Relaxed surfaces of VH (Fm-3m)

Miller indices refer to the conventional cell with roughly a = 4.0 Å. A slab's termination, or an adsorbate's site, needn't be the most stable one. Unless it was free, the lattice is the bulk crystal's, which may come from another functional.

A (111) slab (7 H and 7 V atoms, net moment 2.3 μB), relaxed in r2SCAN with the first 6 atoms held:
14
Lattice="2.7733 0 0 -1.3867 2.4018 0 0 0 29.2787" pbc="T T F"
V 1.387 0.801 11.809
H 0 1.601 12.941
V 0 0 14.073
H 1.387 0.801 15.205
V 0 1.601 16.338
H 0 0 17.47
V 0 0 7.367
H 1.387 0.801 8.475
V 0 1.601 9.534
H 0 0 10.685
V 1.387 0.801 18.628
H 0 1.601 19.845
V 0 0 20.936
H 1.387 0.801 21.9

A (111) slab (14 H and 14 V atoms, net moment 1.5 μB), relaxed in r2SCAN:
28
Lattice="2.7733 0 0 0 4.8036 0 0 0 30.411" pbc="T T F"
H 0 0.852 7.446
V 1.387 1.671 8.408
V 0 4.072 8.483
H 0 2.527 9.492
H 1.387 0.213 9.589
V 0 1.123 10.707
V 1.387 3.512 10.713
H 1.387 2.032 11.835
H 0 4.456 11.848
V 1.387 0.56 12.968
V 0 2.967 12.956
H 0 1.484 14.083
H 1.387 3.88 14.081
V 0 0 15.205
V 1.387 2.402 15.205
H 1.387 0.923 16.33
H 0 3.319 16.328
V 1.387 4.243 17.443
V 0 1.837 17.455
H 0 0.347 18.563
H 1.387 2.771 18.575
V 1.387 1.291 19.698
V 0 3.681 19.704
H 1.387 4.591 20.822
H 0 2.276 20.919
V 0 0.732 21.928
V 1.387 3.132 22.003
H 0 3.952 22.965

A (210) slab (12 H and 12 V atoms), relaxed in r2SCAN:
24
Lattice="3.9221 0 0 -1.961 4.385 0 0 0 24.2071" pbc="T T F"
H 1.961 0.74 7.29
H 0 2.695 7.29
V 0 0.872 7.698
V 1.961 2.346 8.199
V 0 3.869 8.726
H 1.961 3.961 9.051
H 1.961 1.093 9.954
V 0 1.214 9.977
V 1.961 2.805 10.726
H 0 2.707 10.999
V 1.961 0.038 11.581
H 0 0.061 11.652
V 0 1.716 12.626
H 1.961 1.693 12.555
H 0 3.432 13.208
V 1.961 3.334 13.481
V 1.961 0.54 14.23
H 0 0.661 14.253
H 1.961 2.178 15.156
V 0 2.27 15.481
V 1.961 3.793 16.008
V 1.961 0.882 16.509
H 0 1.014 16.917
H 0 3.444 16.917

A (100) slab (14 H and 14 V atoms, net moment 2.1 μB), relaxed in r2SCAN:
28
Lattice="2.7733 0 0 0 5.5467 0 0 0 26.3263" pbc="T T F"
H 1.217 4.042 6.347
H 1.278 1.952 7.278
V 2.598 3.232 7.329
V 0.851 0.092 7.352
V 1.717 1.648 9.092
H 0.359 0.286 9.237
H 0.281 3.035 9.195
V 1.738 4.434 9.203
H 1.644 1.612 11.132
V 0.208 2.999 11.141
V 0.321 0.253 11.19
H 1.627 4.373 11.195
H 0.116 0.104 13.144
V 1.499 1.501 13.142
H 0.107 2.882 13.124
V 1.5 4.266 13.148
H 1.33 1.335 15.106
V 2.711 2.716 15.104
H 1.332 4.11 15.109
V 2.711 5.491 15.108
V 1.142 1.156 17.08
H 2.515 2.526 17.081
V 1.145 3.931 17.083
H 2.514 5.299 17.083
V 2.236 2.245 19.04
V 2.217 5.012 19.037
H 0.862 0.874 19.571
H 0.858 3.65 19.578

A (311) slab (18 H and 18 V atoms, net moment 0.2 μB), relaxed in r2SCAN with the first 16 atoms held:
36
Lattice="2.7733 0 0 0 9.1981 0 0 0 24.6117" pbc="T T F"
H 0 1.672 10.236
H 1.387 6.271 10.236
V 1.387 2.927 10.828
V 0 7.526 10.828
H 0 4.181 11.419
H 1.387 8.78 11.419
V 0 0.836 12.01
V 1.387 5.435 12.01
H 1.387 2.09 12.602
H 0 6.69 12.602
V 0 3.345 13.193
V 1.387 7.944 13.193
H 0 0 13.784
H 1.387 4.599 13.784
V 1.387 1.254 14.375
V 0 5.853 14.375
V 1.38 4.576 7.369
V 0.007 9.175 7.369
H 1.388 1.253 7.886
H 2.772 5.852 7.886
V 2.769 2.496 8.385
V 1.391 7.095 8.385
H 1.387 3.719 9.078
H 0 8.318 9.078
V 1.382 0.406 9.647
V 0.004 5.005 9.647
H 0.292 2.606 15.013
H 1.094 7.205 15.013
V 1.72 3.769 15.642
V 2.44 8.368 15.642
V 0.591 1.436 16.533
V 0.796 6.035 16.533
H 2 0.318 17.053
H 1.966 2.572 17.05
H 2.16 4.917 17.053
H 2.195 7.171 17.05

A (331) slab (24 H and 24 V atoms, net moment 3.7 μB), relaxed in r2SCAN:
48
Lattice="5.5467 0 0 1.3867 6.0444 0 0 0 25.3575" pbc="T T F"
H 2.768 2.296 7.433
V 2.774 0.529 8.004
V 5.542 0.557 7.989
H 1.387 4.467 8.226
H 4.151 4.541 8.216
V 1.388 2.578 8.666
V 4.154 2.589 8.658
H 4.154 0.543 9.233
H 1.389 0.581 9.228
V 2.767 4.702 9.479
V 5.545 4.666 9.454
H 2.771 2.812 10.004
H 5.544 2.812 9.979
V 2.776 0.84 10.498
V 5.54 0.838 10.47
H 1.383 4.921 10.867
H 4.159 4.925 10.868
V 1.387 3.001 11.324
V 4.157 3.001 11.321
H 1.384 1.04 11.798
H 4.161 1.033 11.798
V 2.774 5.125 12.234
V 5.545 5.114 12.224
H 2.774 3.184 12.682
H 5.546 3.179 12.676
V 2.775 1.249 13.134
V 5.546 1.237 13.124
H 1.389 5.322 13.56
H 4.159 5.33 13.559
V 1.387 3.362 14.034
V 4.163 3.362 14.036
H 1.391 1.442 14.491
H 4.161 1.438 14.489
V 2.78 5.524 14.888
V 5.544 5.522 14.859
H 2.776 3.55 15.378
H 5.549 3.551 15.353
V 2.775 1.696 15.904
V 5.553 1.661 15.878
H 1.384 5.781 16.13
H 4.166 5.82 16.124
V 1.386 3.784 16.691
V 4.166 3.774 16.699
H 4.169 1.821 17.142
H 1.386 1.895 17.132
V 2.778 5.805 17.368
V 5.546 5.833 17.353
H 5.552 4.066 17.924

A (110) slab (16 H and 16 V atoms, net moment 0.3 μB), relaxed in r2SCAN:
32
Lattice="2.7733 0 0 0 7.8442 0 0 0 25.6534" pbc="T T F"
H 0 1.88 7.422
V 0 7.795 7.671
H 1.387 3.926 8.639
V 1.387 1.997 8.656
V 1.387 5.86 8.713
H 1.387 0.005 8.907
V 0 3.929 9.905
H 0 2.008 10.045
H 0 5.862 10.114
V 0 0.008 10.198
V 1.387 2.008 11.434
H 1.387 3.932 11.371
H 1.387 0.013 11.523
V 1.387 5.853 11.454
H 0 1.973 12.819
V 0 3.936 12.76
H 0 5.896 12.835
V 0 0.014 12.894
H 1.387 3.935 14.13
V 1.387 1.931 14.2
V 1.387 5.93 14.219
H 1.387 0.01 14.282
H 0 1.94 15.539
V 0 3.93 15.455
H 0 5.93 15.608
V 0 0.007 15.748
H 1.387 3.928 16.746
V 1.387 1.938 16.941
H 1.387 0.004 17.015
V 1.387 5.919 16.997
V 0 3.873 17.983
H 0 5.802 18.231

A (211) slab (13 H and 13 V atoms, net moment 5.4 μB), relaxed in r2SCAN:
26
Lattice="2.7733 0 0 0 6.7933 0 0 0 24.1671" pbc="T T F"
H 0 1.688 7.429
V 0 4.984 7.452
H 1.387 6.441 7.473
V 1.387 2.681 8.174
V 0 0.311 8.678
H 0 3.674 8.978
H 1.387 1.295 9.62
V 1.387 4.779 9.717
V 0 2.377 10.479
H 0 5.755 10.564
V 1.387 0.07 11.246
H 1.387 3.44 11.308
H 0 1.132 12.084
V 0 4.529 12.084
V 1.387 2.194 12.921
H 1.387 5.618 12.859
H 0 3.302 13.603
V 0 6.681 13.688
H 1.387 0.97 14.547
V 1.387 4.278 14.45
H 0 5.383 15.189
V 0 1.953 15.489
V 1.387 6.377 15.993
H 0 0.576 16.738
H 1.387 2.617 16.694
V 0 4.073 16.715

A (111) slab (28 H and 28 V atoms), relaxed in r2SCAN with the first 24 atoms held:
56
Lattice="2.7733 0 0 0 9.6071 0 0 0 29.2787" pbc="T T F"
V 1.387 0.801 11.809
V 0 3.202 11.809
V 1.387 5.604 11.809
V 0 8.006 11.809
H 0 1.601 12.941
H 1.387 4.003 12.941
H 0 6.405 12.941
H 1.387 8.807 12.941
V 0 0 14.073
V 1.387 2.402 14.073
V 0 4.804 14.073
V 1.387 7.205 14.073
H 1.387 0.801 15.205
H 0 3.202 15.205
H 1.387 5.604 15.205
H 0 8.006 15.205
V 0 1.601 16.338
V 1.387 4.003 16.338
V 0 6.405 16.338
V 1.387 8.807 16.338
H 0 0 17.47
H 1.387 2.402 17.47
H 0 4.804 17.47
H 1.387 7.205 17.47
H 2.276 1.319 6.549
H 0.89 3.72 6.549
H 0.889 8.524 6.55
H 2.276 6.122 6.55
V 0.903 0.527 7.505
V 2.29 2.927 7.506
V 0.903 5.329 7.506
V 2.289 7.731 7.506
V 0.26 1.755 9.513
V 1.647 4.156 9.513
V 0.259 6.558 9.514
V 1.645 8.961 9.512
H 0.095 0.059 10.711
H 1.482 2.462 10.711
H 0.095 4.862 10.712
H 1.481 7.265 10.712
V 1.27 0.868 18.63
V 2.653 3.271 18.627
V 1.272 5.672 18.629
V 2.661 8.072 18.631
H 2.354 1.845 19.882
H 0.971 4.245 19.88
H 2.352 6.65 19.886
H 0.965 9.052 19.887
V 2.326 0.261 20.873
V 0.941 2.662 20.87
V 2.33 5.062 20.871
V 0.94 7.466 20.873
H 0.938 1.063 21.834
H 2.327 3.462 21.832
H 0.941 5.863 21.833
H 2.325 8.267 21.836
